Relaxed surfaces of SrRuO3 (Pnma)

Miller indices refer to the conventional cell with roughly a = 7.0 Å, b = 3.1 Å, c = 11.4 Å. A slab's termination, or an adsorbate's site, needn't be the most stable one. Unless it was free, the lattice is the bulk crystal's, which may come from another functional.

A (014) slab (72 O, 24 Ru and 24 Sr atoms, net moment 4 μB), relaxed in r2SCAN:
120
Lattice="6.8872 0 0 0.0186 17.1493 0 0 0 31.5961" pbc="T T F"
O 5.18 12.401 7.865
Sr 0.022 10.93 8.78
O 5.231 2.315 8.92
Ru 4.062 12.325 9.276
O 1.096 12.769 9.63
O 3.152 10.693 9.66
O 5.595 9.073 9.779
Sr 3.384 1.02 10.004
Ru 6.28 2.524 10.346
O 3.517 13.693 10.478
O 2.388 2.997 10.626
O 5.425 11.677 10.556
O 0.336 0.906 10.791
Sr 6.312 14.177 10.855
O 4.933 16.337 10.91
Ru 4.51 9.901 11.046
Ru 2.281 12.096 10.954
Sr 0.358 8.148 11.233
O 6.888 3.925 11.433
O 1.17 10.459 11.547
O 4.956 1.877 11.641
O 3.304 8.421 11.76
Sr 4.016 4.398 11.897
Ru 1.236 2.306 12.028
O 5.507 6.486 11.955
Ru 5.89 0.125 12.222
O 1.427 13.228 12.295
Sr 3.036 15.321 12.264
O 3.47 11.087 12.376
O 2.31 0.62 12.603
O 5.583 9.218 12.642
O 0.155 15.718 12.825
Sr 6.369 11.699 13.008
O 4.947 13.81 13.02
Ru 2.264 9.597 13.073
Ru 4.561 7.537 13.176
O 2.077 3.42 13.349
Sr 0.45 5.455 13.344
O 0.015 1.356 13.477
O 1.219 7.899 13.611
O 4.797 16.543 13.743
O 3.36 6 13.833
O 5.415 4.008 14.04
Sr 3.985 1.893 14.078
Ru 1.204 16.954 14.128
Sr 2.917 12.803 14.302
Ru 5.812 14.863 14.308
O 1.432 10.669 14.369
O 3.468 8.671 14.486
O 2.231 15.272 14.726
O 5.606 6.763 14.767
O 0.075 13.298 15.002
Sr 6.348 9.218 15.146
Ru 2.288 7.128 15.18
O 4.894 11.353 15.153
Ru 4.577 5.097 15.321
O 2.027 0.871 15.414
Sr 0.557 3 15.389
O 6.873 16.069 15.552
O 1.263 5.464 15.772
O 4.727 14.105 15.836
O 3.406 3.551 16.041
O 5.455 1.578 16.185
Sr 4.018 16.581 16.212
Ru 1.138 14.495 16.255
O 1.444 8.216 16.45
Ru 5.744 12.431 16.428
Sr 2.909 10.364 16.462
O 3.504 6.247 16.61
O 2.163 12.825 16.819
O 5.649 4.309 16.866
O 0.027 10.877 17.122
O 4.864 8.914 17.243
Ru 2.335 4.717 17.319
Sr 6.342 6.774 17.294
Sr 0.534 0.544 17.52
Ru 4.608 2.638 17.469
O 1.983 15.575 17.539
O 6.805 13.612 17.745
O 1.32 3.025 17.862
O 4.664 11.671 17.995
O 3.442 1.063 18.121
Sr 3.911 14.128 18.247
O 5.526 16.163 18.253
Ru 1.099 12.063 18.399
O 1.472 5.765 18.612
Sr 2.892 7.885 18.59
Ru 5.714 9.967 18.553
O 3.591 3.873 18.793
O 2.104 10.365 18.938
O 5.732 1.809 18.993
O 6.891 8.438 19.195
Sr 6.451 4.251 19.345
O 4.832 6.357 19.304
Ru 2.448 2.314 19.392
Ru 4.656 0.158 19.579
O 2.057 13.107 19.622
Sr 0.614 15.205 19.678
O 6.736 11.208 19.835
O 1.497 0.586 19.958
O 4.585 9.128 20.057
O 3.442 15.696 20.116
Sr 3.757 11.433 20.343
Ru 1.004 9.668 20.506
Ru 5.671 7.454 20.63
O 1.466 3.26 20.699
O 3.776 1.567 20.848
Sr 2.896 5.383 20.764
O 5.858 16.679 20.922
O 1.936 7.874 21.041
O 0.022 5.829 21.202
Ru 2.858 17.098 21.251
Sr 0.006 1.439 21.667
O 2.097 10.477 21.773
O 6.565 8.841 21.893
O 4.535 6.725 22.042
Ru 0.608 7.211 22.318
O 1.75 0.002 22.673
Sr 3.514 8.649 22.732
O 1.654 7.352 23.759

A (012) slab (48 O, 16 Ru and 16 Sr atoms), relaxed in r2SCAN:
80
Lattice="6.8872 0 0 0.0093 12.949 0 0 0 28.9333" pbc="T T F"
O 5.137 10.392 7.636
Ru 6.169 11.108 8.893
O 2.322 11.659 8.995
O 4.985 2.671 9.148
Sr 3.32 9.566 9.121
O 6.735 12.821 9.436
Sr 3.904 0.446 9.776
O 0.289 9.776 9.844
Ru 4.147 3.788 10.33
O 4.892 10.928 10.357
O 1.075 4.342 10.452
Ru 1.154 11.539 10.503
Sr 0.229 2.074 10.562
O 4.938 8.198 10.564
O 3.575 5.545 10.897
O 3.126 2.46 11.228
Sr 6.294 6.15 11.218
O 1.959 0.072 11.379
Ru 5.917 9.508 11.519
O 2.254 10.142 11.574
O 5.436 3.582 11.783
O 5.267 0.868 11.947
Ru 2.296 4.26 11.881
Sr 3.051 7.696 12.15
O 6.829 11.186 12.177
O 0.143 8.187 12.539
Sr 3.968 11.774 12.677
O 1.437 5.743 12.764
Ru 4.367 2.208 12.959
O 1.238 2.906 13.003
O 4.776 9.283 13.159
Ru 1.079 9.876 13.237
O 4.96 6.514 13.351
Sr 0.466 0.399 13.468
O 3.53 3.924 13.575
O 3.294 0.869 14.008
Sr 6.374 4.473 14.029
O 1.952 11.251 14.157
Ru 5.864 7.894 14.286
O 2.135 8.484 14.382
O 5.539 1.996 14.542
Ru 2.429 2.583 14.649
O 5.404 12.173 14.781
Sr 2.905 5.984 14.885
O 6.769 9.589 14.91
O 0.076 6.555 15.344
Sr 3.958 10.101 15.48
O 1.51 3.968 15.587
Ru 4.455 0.617 15.719
O 1.335 1.202 15.75
O 4.676 7.579 15.915
Ru 0.947 8.251 15.968
O 4.9 4.754 16.149
Sr 0.496 11.672 16.27
O 3.588 2.344 16.401
Sr 6.502 2.745 16.774
O 3.398 12.199 16.765
Ru 5.716 6.206 17.023
O 1.851 9.587 16.971
O 1.997 6.872 17.153
O 5.709 0.306 17.39
Ru 2.524 0.961 17.373
O 5.432 10.38 17.566
Sr 2.858 4.303 17.741
O 6.597 7.986 17.675
O 0.13 4.905 18.137
O 1.508 2.282 18.339
Sr 3.704 8.386 18.361
Ru 4.625 11.896 18.443
O 4.547 6.129 18.514
O 1.473 12.506 18.54
Ru 0.712 6.641 18.593
O 3.75 0.721 19.092
Sr 0.521 10.025 19.122
O 3.285 10.62 19.446
Sr 6.824 0.958 19.787
O 1.532 7.789 19.754
O 5.801 11.792 19.891
Ru 2.734 12.35 20.023
O 1.674 0.029 21.311

A (013) slab (120 O, 40 Ru and 40 Sr atoms), relaxed in r2SCAN:
200
Lattice="6.8872 0 0 0.0279 29.6885 0 0 0 27.8957" pbc="T T F"
O 0.076 2.929 7.87
O 3.366 10.335 7.865
O 0.09 17.774 7.87
O 3.38 25.179 7.866
O 4.832 0.863 8.085
O 5.504 8.294 8.088
O 4.846 15.707 8.085
O 5.517 23.138 8.088
Sr 4.169 6.275 8.463
Sr 6.184 13.7 8.463
Sr 4.183 21.119 8.463
Sr 6.198 28.544 8.463
O 4.498 3.697 8.703
O 5.834 11.118 8.7
O 4.512 18.541 8.703
O 5.847 25.962 8.7
Ru 1.234 3.799 9.003
Ru 2.21 11.213 8.996
Ru 1.248 18.643 9.003
Ru 2.224 26.057 8.996
Ru 5.57 2.244 9.106
O 1.795 5.554 9.095
Ru 4.76 9.669 9.11
O 1.665 12.978 9.113
Ru 5.584 17.088 9.106
O 1.809 20.398 9.095
Ru 4.774 24.513 9.11
O 1.679 27.822 9.113
Sr 2.955 0.307 9.579
Sr 0.49 7.726 9.579
Sr 2.969 15.151 9.579
Sr 0.504 22.57 9.579
O 0.096 0.746 9.929
O 3.351 8.153 9.927
O 0.11 15.59 9.929
O 3.365 22.997 9.927
O 2.196 2.56 9.96
O 1.253 9.977 9.955
O 2.21 17.405 9.959
O 1.267 24.821 9.955
O 6.736 3.401 10.378
O 3.603 10.842 10.378
O 6.75 18.245 10.378
O 3.617 25.686 10.378
O 5.459 6.271 10.489
O 4.896 13.701 10.491
O 5.472 21.115 10.489
O 4.91 28.545 10.491
O 4.683 1.671 10.82
O 5.647 9.097 10.816
O 4.697 16.516 10.82
O 5.661 23.941 10.816
Sr 4.006 4.165 11.057
Sr 6.336 11.59 11.056
Sr 4.02 19.009 11.057
Sr 6.35 26.434 11.056
Ru 0.918 1.899 11.418
Ru 2.531 9.32 11.41
Ru 0.932 16.743 11.418
Ru 2.544 24.164 11.41
Ru 5.884 0.18 11.616
Ru 4.445 7.595 11.616
Ru 5.898 15.024 11.616
Ru 4.459 22.439 11.616
Sr 0.399 5.481 12.087
O 1.389 7.849 12.144
Sr 3.055 12.907 12.083
Sr 0.413 20.326 12.087
O 1.403 22.693 12.144
Sr 3.069 27.751 12.083
O 2.057 0.426 12.151
O 2.071 15.27 12.151
O 1.769 3.272 12.419
O 3.283 6.012 12.427
O 1.685 10.696 12.411
O 0.173 13.442 12.416
O 1.783 18.116 12.419
O 3.297 20.856 12.427
O 1.699 25.54 12.411
O 0.187 28.287 12.416
O 6.694 1.369 13.025
O 3.637 8.794 13.022
O 6.708 16.213 13.025
O 3.651 23.638 13.022
O 5.367 4.17 13.069
O 4.977 11.596 13.062
O 5.381 19.014 13.069
O 4.991 26.44 13.062
O 5.565 6.951 13.255
Sr 6.48 9.368 13.342
O 4.778 14.379 13.251
O 5.579 21.795 13.255
Sr 6.494 24.212 13.342
O 4.792 29.224 13.251
Sr 3.85 1.94 13.35
Sr 3.864 16.785 13.35
Ru 2.494 7.226 13.81
Ru 0.962 14.64 13.815
Ru 2.508 22.07 13.81
Ru 0.976 29.484 13.815
Ru 4.402 5.489 14.085
Ru 5.948 12.92 14.081
Ru 4.416 20.333 14.085
Ru 5.962 27.764 14.081
Sr 3.046 10.775 14.545
Sr 3.06 25.619 14.545
Sr 0.417 3.348 14.554
O 1.332 5.764 14.641
O 2.132 13.18 14.644
Sr 0.431 18.192 14.554
O 1.346 20.608 14.641
O 2.146 28.024 14.644
O 1.919 1.119 14.833
O 1.529 8.545 14.826
O 1.933 15.963 14.833
O 1.543 23.389 14.826
O 3.259 3.921 14.874
O 0.202 11.346 14.871
O 3.273 18.766 14.874
O 0.216 26.191 14.871
O 5.211 2.02 15.485
O 3.614 6.703 15.469
O 5.127 9.444 15.477
O 6.738 14.117 15.48
O 5.225 16.864 15.485
O 3.628 21.548 15.469
O 5.141 24.288 15.477
O 6.752 28.961 15.48
O 4.84 12.289 15.744
O 4.854 27.134 15.744
O 5.507 4.866 15.751
Sr 6.498 7.234 15.809
Sr 3.856 14.653 15.813
O 5.521 19.71 15.751
Sr 6.512 22.078 15.809
Sr 3.87 29.497 15.813
Ru 2.452 5.121 16.28
Ru 1.013 12.535 16.28
Ru 2.466 19.965 16.28
Ru 1.027 27.38 16.28
Ru 4.366 3.395 16.485
Ru 5.978 10.816 16.478
Ru 4.38 18.24 16.485
Ru 5.992 25.661 16.478
Sr 0.561 1.126 16.84
Sr 2.89 8.55 16.839
Sr 0.574 15.97 16.84
Sr 2.904 23.395 16.839
O 1.249 3.618 17.079
O 2.214 11.044 17.076
O 1.263 18.462 17.079
O 2.227 25.888 17.076
O 1.438 6.445 17.407
O 2.015 13.858 17.405
O 1.452 21.289 17.407
O 2.028 28.703 17.405
O 3.294 1.873 17.518
O 0.161 9.314 17.518
O 3.307 16.717 17.518
O 0.174 24.159 17.518
O 5.644 2.738 17.941
O 4.7 10.155 17.936
O 5.658 17.582 17.941
O 4.714 24.999 17.936
O 3.546 4.562 17.969
O 6.801 11.969 17.967
O 3.56 19.406 17.969
O 6.815 26.813 17.967
Sr 6.406 4.989 18.317
Sr 3.942 12.409 18.317
Sr 6.42 19.834 18.317
Sr 3.956 27.253 18.317
Ru 2.136 3.046 18.785
O 5.102 7.162 18.8
Ru 1.327 10.471 18.789
O 5.245 14.582 18.783
Ru 2.15 17.891 18.785
O 5.116 22.006 18.8
Ru 1.34 25.315 18.789
O 5.259 29.426 18.783
Ru 4.686 1.502 18.9
Ru 5.662 8.917 18.893
Ru 4.7 16.346 18.9
Ru 5.676 23.761 18.893
O 1.063 1.597 19.196
O 2.399 9.018 19.193
O 1.077 16.441 19.196
O 2.413 23.862 19.193
Sr 2.727 6.441 19.433
Sr 0.726 13.859 19.433
Sr 2.741 21.285 19.433
Sr 0.74 28.704 19.433
O 1.393 4.421 19.807
O 2.064 11.852 19.811
O 1.407 19.265 19.807
O 2.078 26.696 19.811
O 3.53 2.38 20.03
O 6.82 9.786 20.026
O 3.544 17.224 20.03
O 6.834 24.63 20.026

A (010) slab (96 O, 32 Ru and 32 Sr atoms, net moment 8 μB), relaxed in r2SCAN:
160
Lattice="13.1518 0 0 5.9386 11.7347 0 0 0 26.774" pbc="T T F"
O 9.207 4.073 6.047
O 4.768 5.387 6.048
O 5.601 9.94 6.047
O 14.312 11.254 6.047
Sr 9.712 1.637 6.595
Sr 6.714 3.835 6.593
Sr 6.106 7.503 6.592
Sr 16.261 9.704 6.593
O 2.43 3.272 6.667
O 12.149 5.204 6.667
O 11.977 9.138 6.668
O 8.544 11.071 6.667
O 12.089 1.596 6.986
O 5.678 1.696 6.987
O 8.482 7.464 6.987
O 15.223 7.565 6.987
Ru 3.502 4.656 7.13
Ru 10.43 4.873 7.129
Ru 13.048 10.522 7.13
Ru 6.825 10.74 7.13
Sr 3.434 1.356 8.028
Sr 13.406 3.444 8.028
Sr 12.98 7.222 8.028
Sr 9.8 9.31 8.028
O 7.959 2.436 8.193
O 6.794 5.76 8.191
O 4.353 8.303 8.192
O 16.338 11.628 8.192
Ru 12.241 0.371 8.382
Ru 6.702 1.008 8.383
Ru 8.633 6.238 8.383
Ru 16.248 6.876 8.383
O 1.095 0.447 8.546
O 15.273 5.121 8.546
O 10.639 6.315 8.546
O 11.667 10.988 8.546
O 10.834 3.735 8.616
O 4.336 3.782 8.616
O 7.228 9.602 8.617
O 13.881 9.648 8.618
O 7.92 0.201 9.974
O 2.263 2.79 9.99
O 8.804 4.787 9.974
O 12.655 5.136 9.989
O 4.314 6.068 9.974
O 11.808 8.657 9.99
O 18.35 10.654 9.974
O 9.049 11.003 9.99
O 12.274 1.437 10.054
O 5.736 1.46 10.054
Sr 9.671 2.002 10.064
Sr 6.407 4.037 10.064
O 8.668 7.305 10.053
O 15.281 7.328 10.054
Sr 6.064 7.869 10.064
Sr 15.952 9.905 10.064
Ru 3.217 4.401 10.216
Ru 10.788 5.012 10.216
Ru 12.762 10.268 10.217
Ru 7.181 10.88 10.216
O 10.509 0.082 11.65
Ru 12.406 0.171 11.583
Ru 6.805 0.77 11.584
Sr 3.635 1.215 11.586
O 7.742 2.424 11.65
Sr 13.442 3.2 11.586
O 6.902 5.95 11.649
Ru 8.8 6.039 11.583
Ru 16.351 6.638 11.583
Sr 13.18 7.082 11.586
O 17.287 8.291 11.649
Sr 9.835 9.068 11.586
O 4.346 3.734 11.726
O 10.872 3.704 11.726
O 7.266 9.571 11.726
O 13.891 9.602 11.727
O 1.246 0.452 11.779
O 15.201 4.988 11.779
O 10.792 6.319 11.779
O 11.594 10.855 11.78
O 8 0.145 13.186
O 5.706 1.402 13.223
O 12.34 1.437 13.223
O 8.819 4.69 13.186
O 4.394 6.012 13.185
O 8.733 7.305 13.223
O 15.251 7.269 13.223
O 18.364 10.557 13.185
O 2.31 2.711 13.295
O 12.705 5.058 13.295
O 11.856 8.578 13.295
O 9.098 10.926 13.295
Sr 9.767 1.941 13.384
Sr 6.419 3.924 13.384
Ru 3.243 4.356 13.378
Ru 10.816 4.969 13.378
Sr 6.161 7.808 13.384
Sr 15.964 9.792 13.384
Ru 12.788 10.223 13.378
Ru 7.21 10.836 13.378
Ru 12.431 0.131 14.748
Ru 6.83 0.731 14.748
Ru 8.824 5.999 14.748
Ru 16.375 6.598 14.748
Sr 3.664 1.11 14.893
Sr 13.522 3.127 14.893
O 4.349 3.605 14.873
O 10.987 3.643 14.873
Sr 13.209 6.977 14.893
Sr 9.916 8.994 14.893
O 7.38 9.51 14.873
O 13.894 9.473 14.873
O 10.569 0.032 14.964
O 1.257 0.359 14.986
O 7.759 2.347 14.964
O 15.279 4.936 14.986
O 6.963 5.9 14.964
O 10.802 6.226 14.986
O 17.304 8.214 14.964
O 11.672 10.803 14.986
O 7.941 0.036 16.379
O 5.68 1.311 16.366
O 12.433 1.419 16.366
O 8.943 4.694 16.379
O 4.334 5.903 16.378
O 15.226 7.178 16.366
O 8.826 7.286 16.366
O 18.488 10.561 16.379
Ru 3.38 4.176 16.552
Ru 10.915 4.765 16.553
Ru 12.925 10.043 16.552
Ru 7.308 10.633 16.553
O 2.069 2.81 16.767
O 12.726 5.319 16.767
O 11.614 8.677 16.767
O 9.119 11.186 16.767
Sr 9.847 1.553 16.984
Sr 6.729 3.678 16.984
Sr 6.24 7.42 16.984
Sr 16.274 9.545 16.984
Ru 12.802 0.293 17.887
Ru 6.518 0.473 17.887
O 4.434 3.499 17.908
O 11.043 3.519 17.908
Ru 9.195 6.161 17.888
Ru 16.063 6.341 17.887
O 7.436 9.386 17.908
O 13.979 9.366 17.908
Sr 3.272 1.391 18.375
O 7.718 1.741 18.37
Sr 13.448 3.604 18.375
O 7.522 5.663 18.37
Sr 12.818 7.258 18.375
O 4.112 7.609 18.37
Sr 9.841 9.471 18.375
O 17.067 11.53 18.369
O 0.808 1.258 18.93
O 14.68 5.743 18.93
O 10.353 7.125 18.93
O 11.074 11.61 18.93
